Relaxed surfaces of SnGe4As6O25 (R-3)

Miller indices refer to the conventional cell with roughly a = 8.2 Å, c = 26.4 Å. A slab's termination, or an adsorbate's site, needn't be the most stable one. Unless it was free, the lattice is the bulk crystal's, which may come from another functional.

A (11-20) slab (18 As, 12 Ge, 75 O and 3 Sn atoms), relaxed in r2SCAN+rVV10:
108
Lattice="10.1423 0 0 3.5193 12.556 0 0 0 28.1036" pbc="T T F"
O 9.275 7.019 6.72
O 2.07 3.305 7.151
O 11.685 7.218 7.845
As 9.893 7.625 8.063
O 9.305 9.208 8.432
O 0.57 1.334 8.546
As 1.427 2.823 8.534
As 6.783 11.818 8.459
O 3.599 1.004 8.624
O 2.655 7.815 8.562
O 10.264 3.89 9.088
O 9.524 6.738 9.542
O 8.091 11.297 9.558
O 5.44 11.603 9.637
O 5.84 1.396 9.809
O 2.462 2.881 9.947
Ge 9.421 10.215 9.95
Sn 0.254 0.04 10.024
O 8.456 0.764 10.006
O 11.175 9.531 9.989
Ge 4.054 1.961 10.055
Ge 10.401 5.311 10.057
Ge 3.036 6.957 10.081
O 4.574 6.124 10.38
O 1.889 5.74 10.457
As 6.969 0.623 10.76
O 4.873 3.425 10.857
O 3.1 11.032 11.131
O 10.113 11.567 11.105
O 3.183 8.323 11.196
O 8.723 9.171 11.2
As 12.279 9.68 11.264
O 3.62 0.962 11.529
O 9.725 4.836 11.62
As 4.746 4.919 11.621
O 0.723 1 11.703
O 7.001 1.4 12.313
As 2.201 1.34 12.389
O 6.213 5.145 12.388
O 2.11 2.954 12.734
O 3.44 5.178 12.664
O 10.342 7.247 12.729
O 7.311 7.726 12.731
As 8.138 9.157 12.763
O 11.549 9.684 12.761
O 7 10.433 13.009
As 10.03 5.615 13.109
O 2.278 0.313 13.764
Ge 6.594 0.784 13.9
O 5.078 0.009 14.044
Ge 2.736 4.087 14.031
O 11.243 4.945 14.024
O 8.636 5.346 13.979
Sn 6.844 6.27 14.031
O 2.445 7.589 14.035
Ge 10.954 8.448 14.031
O 9.277 9.399 13.978
O 4.414 3.14 14.084
O 5.051 7.192 14.084
Ge 7.095 11.757 14.16
O 11.403 12.218 14.292
O 6.702 2.115 15.044
As 3.657 6.92 14.953
O 2.138 2.848 15.296
As 5.556 3.382 15.298
O 6.374 4.818 15.333
O 3.343 5.288 15.334
O 11.584 9.583 15.324
O 10.251 7.359 15.399
O 7.476 7.396 15.671
O 6.688 11.137 15.745
As 11.486 11.196 15.67
As 8.943 7.616 16.442
O 3.959 7.699 16.442
O 12.964 11.544 16.352
O 10.066 11.571 16.53
As 1.412 2.857 16.795
O 0.447 1.507 16.936
O 4.974 3.361 16.861
O 10.51 4.216 16.859
O 3.569 0.97 16.959
O 8.818 9.108 17.211
As 6.718 11.912 17.3
O 11.793 6.801 17.615
O 9.111 6.407 17.679
Ge 10.65 5.578 17.981
Ge 3.285 7.223 18.006
Ge 9.635 10.575 18.006
O 5.23 11.767 18.05
Sn 13.433 12.496 18.035
Ge 4.269 2.32 18.111
O 2.518 3.014 18.067
O 11.231 9.661 18.11
O 7.848 11.14 18.249
O 8.246 0.93 18.422
O 5.596 1.235 18.503
O 4.158 5.794 18.52
O 3.427 8.646 18.972
O 10.087 11.53 19.439
O 11.028 4.714 19.497
As 12.264 9.713 19.525
O 13.12 11.203 19.515
As 6.905 0.716 19.603
O 4.385 3.325 19.63
As 3.79 4.906 19.999
O 1.997 5.308 20.218
O 11.618 9.23 20.906
O 4.406 5.513 21.342

A (01-12) slab (12 As, 8 Ge, 50 O and 2 Sn atoms), relaxed in r2SCAN+rVV10 with the first 40 atoms held:
72
Lattice="8.1959 0 0 0 10.1423 0 0 0 30.2088" pbc="T T F"
O 4.544 7.881 11.678
Sn 0 0 11.965
O 4.098 5.071 11.965
O 3.651 2.261 12.253
As 0.979 6.916 12.631
Ge 4.098 6.58 12.761
O 6.869 3.551 12.924
O 0.248 8.376 12.94
O 1.585 0.686 13.037
O 1.364 3.521 12.981
As 2.303 2.157 13.328
O 8.174 5.792 13.33
O 6.86 0.485 13.418
O 2.519 6.966 13.413
O 5.23 6.606 14.097
Ge 0 4.144 14.151
As 6.872 1.366 14.828
O 2.792 2.076 14.912
O 5.382 2.094 14.878
O 8.159 2.449 15.014
O 4.135 4.382 15.195
O 6.912 4.737 15.331
O 1.306 4.755 15.297
As 5.422 5.465 15.38
O 7.064 0.225 16.112
Ge 4.098 2.687 16.058
O 5.434 6.345 16.791
O 1.579 10.007 16.796
O 4.12 1.039 16.879
As 1.795 4.674 16.881
O 2.734 3.309 17.228
O 2.513 6.145 17.171
O 5.425 3.279 17.285
O 3.849 8.597 17.268
Ge 0 0.251 17.447
As 3.118 10.057 17.578
O 0.447 4.57 17.956
O 0 1.76 18.243
Sn 4.098 6.831 18.243
O 7.749 9.092 18.531
O 2.297 3.399 7.283
O 1.131 5.466 8.641
As 2.401 4.137 8.695
O 4.963 8.35 8.985
O 3.872 4.748 9.361
Ge 0.047 5.784 9.953
O 2.23 3.178 10.193
O 6.704 6.548 10.33
As 5.74 8.046 10.344
O 7.893 4.155 10.428
O 5.469 2.936 10.588
O 6.925 9.22 10.747
Ge 3.82 3.656 10.946
O 7.866 1.681 10.969
O 1.26 6.631 10.991
As 6.972 3.067 11.317
As 5.322 3.764 18.892
O 2.838 0.2 19.218
O 4.428 5.15 19.239
Ge 0.278 3.175 19.263
O 5.369 7.753 19.462
O 6.825 3.895 19.62
O 4.401 2.675 19.781
O 5.59 0.283 19.878
As 6.554 8.927 19.864
O 1.868 3.652 20.016
Ge 4.051 1.047 20.256
O 0.226 2.083 20.848
O 7.331 8.623 21.224
As 1.697 2.694 21.513
O 2.967 1.364 21.568
O 1.801 3.432 22.926

A (10-10) slab (30 As, 20 Ge, 125 O and 5 Sn atoms), relaxed in r2SCAN+rVV10 with the first 66 atoms held:
180
Lattice="8.1959 0 0 0 26.9123 0 0 0 27.0187" pbc="T T F"
As 6.401 11.514 11.342
As 7.216 20.485 11.415
O 2.519 24.779 11.539
As 1.324 15.398 11.614
O 5.683 10.078 11.771
O 7.947 19.049 11.823
O 2.734 5.382 11.888
O 0.447 6.837 11.944
O 2.814 14.731 11.91
O 5.404 14.731 11.872
O 5.425 5.382 11.952
O 0.037 14.353 11.955
O 8.174 23.701 12.014
O 2.762 10.078 12.202
O 7.064 2.134 12.34
O 5.23 24.779 12.313
O 1.336 16.835 12.451
O 4.12 3.211 12.639
O 1.284 12.182 12.742
O 4.061 12.559 12.697
O 3.651 20.075 12.709
O 6.869 21.53 12.7
O 4.346 7.864 12.83
O 6.89 12.182 12.781
O 1.364 21.53 12.764
O 6.611 16.835 12.881
As 2.774 11.514 13.039
O 1.579 2.134 13.113
As 5.077 6.427 13.237
As 5.893 15.398 13.311
Ge 0 2.779 13.509
O 0 4.485 13.509
Ge 0 6.191 13.509
Ge 0 13.256 13.509
Sn 0 17.942 13.509
Ge 0 22.627 13.509
As 2.303 20.485 13.708
As 3.118 2.544 13.781
O 6.617 6.837 13.905
As 5.422 24.369 13.98
O 1.585 19.049 14.137
O 3.849 1.107 14.189
O 1.306 23.701 14.238
O 1.327 14.353 14.318
O 6.832 14.353 14.254
O 4.544 15.808 14.31
O 4.135 23.324 14.321
O 6.912 23.701 14.276
O 4.076 5.76 14.38
O 6.86 19.049 14.568
O 1.132 6.837 14.679
O 2.966 11.105 14.706
O 5.434 25.805 14.817
O 0.022 12.182 15.005
O 7.749 2.134 15.075
O 2.771 3.588 15.066
O 5.462 3.588 15.13
O 2.792 21.153 15.147
O 5.382 21.153 15.108
O 8.159 21.53 15.063
O 0.248 16.835 15.196
O 2.513 25.805 15.247
As 6.872 20.485 15.405
O 5.677 11.105 15.479
As 0.979 15.398 15.603
As 1.795 24.369 15.677
O 4.378 15.601 7.012
O 4.899 24.726 7.056
O 4.66 7.111 7.517
O 4.117 21.513 7.472
O 3.383 2.885 7.593
O 3.671 12.366 7.687
O 5.023 12.891 7.85
O 1.416 21.976 8.067
O 7.223 25.848 8.065
O 0.701 3.594 8.225
As 4.824 14.665 8.224
O 6.767 23.057 8.292
As 5.946 24.649 8.256
O 1.62 10.791 8.495
Ge 7.965 11.245 8.495
O 6.65 5.577 8.639
O 0.329 13.11 8.627
As 3.093 21.94 8.619
As 2.24 2.802 8.707
O 1.673 1.116 8.833
O 6.454 15.173 8.802
As 5.142 6.548 8.934
Ge 0.078 22.579 9.007
As 3.042 11.423 9.091
Sn 0.061 0.117 9.212
Ge 8.109 4.852 9.155
Ge 7.904 14.465 9.357
O 3.3 23.432 9.437
O 1.17 6.016 9.51
O 4.108 10.184 9.458
O 0.694 24.164 9.534
O 4.042 5.402 9.621
O 6.952 1.492 9.67
O 3.946 14.72 9.659
O 2.979 20.749 9.943
O 5.459 24.897 9.896
O 0.854 15.675 9.956
O 5.482 7.68 10.174
O 8.089 21.241 10.164
O 5.195 3.129 10.341
O 2.542 3.293 10.322
O 7.753 11.19 10.388
O 2.778 12.487 10.379
O 5.496 12.629 10.431
O 2.522 7.947 10.534
O 7.827 3.996 10.708
As 6.723 2.713 10.783
O 5.684 20.055 10.769
As 1.847 6.514 10.981
Ge 4.206 24.07 10.955
O 0.339 26.285 11.044
Ge 4.002 4.3 11.084
Sn 4.178 8.97 11.113
Ge 4.08 13.614 11.144
As 0.931 24.704 11.131
Ge 4.162 20.862 11.225
O 4.578 22.478 11.588
O 3.618 13.405 15.43
Ge 4.034 15.021 15.794
Sn 4.018 0.001 15.906
Ge 4.194 4.671 15.934
As 7.265 11.18 15.887
Ge 4.116 22.269 15.875
As 6.349 2.456 16.037
O 7.857 9.598 15.975
Ge 3.989 11.813 16.063
As 1.472 6.258 16.236
O 2.512 15.828 16.25
O 0.369 4.975 16.311
O 5.674 1.024 16.485
O 2.699 23.254 16.587
O 5.418 23.396 16.64
O 0.443 24.693 16.631
O 5.653 5.678 16.697
O 3.001 5.842 16.678
O 2.714 1.291 16.845
O 0.107 14.642 16.855
O 2.737 10.986 17.122
O 5.217 15.134 17.076
O 7.342 20.208 17.063
O 1.243 7.479 17.349
O 4.154 3.569 17.397
O 4.25 21.163 17.36
O 7.026 2.954 17.509
O 7.502 11.719 17.484
O 4.896 12.451 17.581
O 4.088 25.699 17.561
Ge 0.292 21.418 17.662
Sn 8.135 8.854 17.807
Ge 0.087 4.119 17.864
As 5.154 24.46 17.928
Ge 8.118 13.304 18.011
As 3.054 2.422 18.084
O 6.523 7.855 18.186
O 1.742 20.71 18.217
As 5.956 6.168 18.312
O 1.546 3.394 18.38
As 5.103 13.943 18.4
O 7.866 22.773 18.392
Ge 0.231 24.638 18.524
O 6.576 25.092 18.524
O 1.429 12.826 18.727
O 7.495 5.377 18.794
As 2.25 11.234 18.763
As 3.372 21.218 18.794
O 0.972 10.035 18.954
O 6.78 13.907 18.951
O 3.173 22.992 19.169
O 4.525 23.517 19.332
O 4.813 6.085 19.426
O 3.536 1.86 19.501
O 4.079 14.37 19.547
O 3.297 11.157 19.963
O 3.818 20.282 20.007

A (11-20) slab (30 As, 20 Ge, 125 O and 5 Sn atoms), relaxed in r2SCAN+rVV10 with the first 64 atoms held:
180
Lattice="10.1423 0 0 3.5193 12.556 0 0 0 36.2995" pbc="T T F"
O 4.382 3.229 14.089
O 5.065 7.253 14.3
O 11.401 12.269 14.498
As 3.604 6.943 15.031
O 6.606 2.131 15.184
O 2.094 2.912 15.336
As 5.465 3.415 15.375
O 6.345 4.825 15.388
O 3.279 5.319 15.379
O 10.352 7.293 15.416
O 11.585 9.61 15.358
O 7.517 7.35 15.636
O 6.695 11.109 15.631
As 11.504 11.194 15.847
As 8.988 7.64 16.355
O 3.655 7.725 16.571
O 12.975 11.484 16.565
O 3.551 0.959 16.822
O 0.485 1.453 16.814
As 1.366 2.863 16.826
O 8.907 9.224 16.843
O 10.14 11.541 16.785
O 4.737 3.366 16.866
O 10.367 4.147 17.017
As 6.746 11.891 17.17
O 9.092 6.565 17.703
O 5.285 11.581 17.901
Sn 0 0 18.15
O 5.792 1.364 18.127
Ge 4.144 2.186 18.15
O 2.449 3.049 18.113
Ge 10.393 5.482 18.15
O 1.76 6.278 18.15
Ge 3.269 7.074 18.15
Ge 9.518 10.37 18.15
O 11.213 9.507 18.187
O 7.869 11.192 18.172
O 8.376 0.975 18.398
O 4.57 5.991 18.596
As 6.916 0.665 19.129
O 3.294 8.409 19.282
O 8.925 9.19 19.434
O 3.521 1.015 19.514
O 4.755 3.332 19.456
As 12.296 9.693 19.473
O 13.176 11.103 19.486
O 10.11 11.597 19.477
O 0.686 1.072 19.734
O 10.007 4.831 19.729
As 4.674 4.916 19.945
As 2.157 1.362 20.453
O 6.966 1.447 20.669
O 6.145 5.206 20.663
O 2.076 2.946 20.941
O 3.309 5.263 20.883
O 10.382 7.237 20.92
O 7.316 7.731 20.911
As 8.196 9.141 20.924
O 11.567 9.644 20.964
O 7.056 10.425 21.115
As 10.057 5.613 21.268
O 2.261 0.287 21.801
O 8.597 5.303 21.999
O 9.28 9.327 22.211
O 9.296 7.065 6.721
O 2.072 3.291 7.175
O 11.708 7.301 7.829
As 9.913 7.671 8.064
O 9.316 9.245 8.451
As 6.791 11.843 8.502
O 3.649 1.025 8.642
O 0.538 1.333 8.556
As 1.406 2.817 8.55
O 2.665 7.886 8.577
O 10.246 3.897 9.085
O 9.562 6.77 9.54
O 8.085 11.307 9.614
O 5.456 11.658 9.69
O 5.847 1.43 9.925
O 2.422 2.849 9.976
Ge 10.414 5.324 10.042
O 11.191 9.598 9.998
Ge 9.425 10.235 9.984
Sn 0.241 0.059 10.057
O 8.44 0.762 10.079
Ge 4.05 1.98 10.087
Ge 3.031 6.993 10.078
O 1.924 5.718 10.381
O 4.573 6.181 10.41
As 6.967 0.632 10.865
O 4.822 3.481 10.859
O 3.142 8.328 11.233
O 8.765 9.125 11.202
O 3.134 11.036 11.169
O 10.089 11.576 11.182
As 12.275 9.711 11.294
O 3.611 0.997 11.561
O 9.749 4.857 11.611
As 4.695 4.962 11.641
O 0.697 1.035 11.728
As 2.18 1.379 12.399
O 7.057 1.394 12.427
O 6.159 5.172 12.42
O 3.396 5.242 12.691
O 10.361 7.262 12.736
O 7.254 7.733 12.74
O 2.084 2.99 12.753
As 8.14 9.131 12.751
O 11.533 9.724 12.785
O 7.042 10.454 12.917
As 10.02 5.635 13.105
O 2.287 0.337 13.758
O 8.613 5.351 13.948
Ge 6.61 0.811 14.024
Sn 6.812 6.258 14.048
O 2.48 7.649 14.032
Ge 10.974 8.473 14.048
O 9.26 9.343 13.994
O 8.634 12.542 14.034
Ge 2.702 4.119 14.053
O 11.209 4.96 14.05
Ge 7.116 11.77 14.074
Ge 6.545 0.786 22.225
O 2.453 7.596 22.25
Ge 10.959 8.436 22.246
O 5.026 0.017 22.268
O 4.401 3.213 22.305
Ge 2.688 4.083 22.251
O 11.181 4.907 22.268
Sn 6.849 6.298 22.252
Ge 7.052 11.745 22.276
O 5.049 7.205 22.351
O 11.373 12.219 22.542
As 3.642 6.921 23.195
O 6.62 2.102 23.383
O 2.128 2.832 23.514
As 5.522 3.425 23.548
O 11.577 9.566 23.546
O 6.408 4.823 23.56
O 3.301 5.294 23.563
O 10.265 7.314 23.608
O 7.502 7.383 23.88
O 6.605 11.161 23.872
As 11.481 11.177 23.9
O 12.964 11.521 24.571
As 8.966 7.594 24.658
O 3.915 7.699 24.689
O 10.05 11.56 24.739
As 1.386 2.845 25.005
O 3.571 0.98 25.118
O 10.529 1.519 25.13
O 4.895 3.431 25.097
O 10.517 4.227 25.068
O 8.839 9.076 25.438
As 6.694 11.923 25.434
O 9.09 6.377 25.89
O 11.74 6.834 25.913
Ge 10.631 5.563 26.221
Ge 9.611 10.575 26.213
O 5.221 11.793 26.22
Sn 13.42 12.497 26.242
Ge 4.236 2.321 26.315
O 2.47 2.959 26.301
Ge 3.249 7.231 26.257
O 11.238 9.705 26.324
O 7.814 11.127 26.375
O 8.206 0.898 26.609
O 5.577 1.249 26.685
O 4.102 5.787 26.761
O 3.414 8.657 27.214
O 10.997 4.672 27.723
As 12.254 9.738 27.749
O 13.123 11.222 27.742
O 10.013 11.531 27.657
As 6.871 0.713 27.797
O 4.346 3.311 27.849
As 3.749 4.885 28.236
O 1.954 5.258 28.469
O 11.589 9.265 29.125
O 4.366 5.489 29.58
